Relaxed crystal structures

ScPt2Pb (Fm-3m), relaxed in r2SCAN:
{"group": "Fm-3m", "cell": {"a": 6.692}, "sites": [["Sc", "4a", 0, 0, 0], ["Pt", "8c", 0.25, 0.25, 0.25], ["Pb", "4b", 0.5, 0.5, 0.5]]}

ScNiSn (P-62m), relaxed in r2SCAN:
{"group": "P-62m", "cell": {"a": 7.188, "c": 3.529}, "sites": [["Sc", "3f", 0.396, 0, 0], ["Ni", "1a", 0, 0, 0], ["Ni", "2d", "1/3", "2/3", 0.5], ["Sn", "3g", 0.7297, 0, 0.5]]}

ScPtSn (P-62c), relaxed in r2SCAN:
{"group": "P-62c", "cell": {"a": 7.414, "c": 7.357}, "sites": [["Sc", "6h", 0.0181, 0.4041, 0.25], ["Pt", "2b", 0, 0, 0.25], ["Pt", "4f", "1/3", "2/3", 0.5377], ["Sn", "6g", 0.7264, 0, 0]]}

ScRe2O6 (P21/c), relaxed in r2SCAN:
{"group": "P2_1/c", "cell": {"a": 7.485, "b": 4.815, "c": 5.613, "beta": 97.89}, "sites": [["Sc", "2a", 0, 0, 0], ["Re", "4e", 0.3509, 0.0093, 0.3722], ["O", "4e", 0.1185, 0.6753, 0.8261], ["O", "4e", 0.2536, 0.2175, 0.0793], ["O", "4e", 0.4299, 0.7328, 0.1579]]}
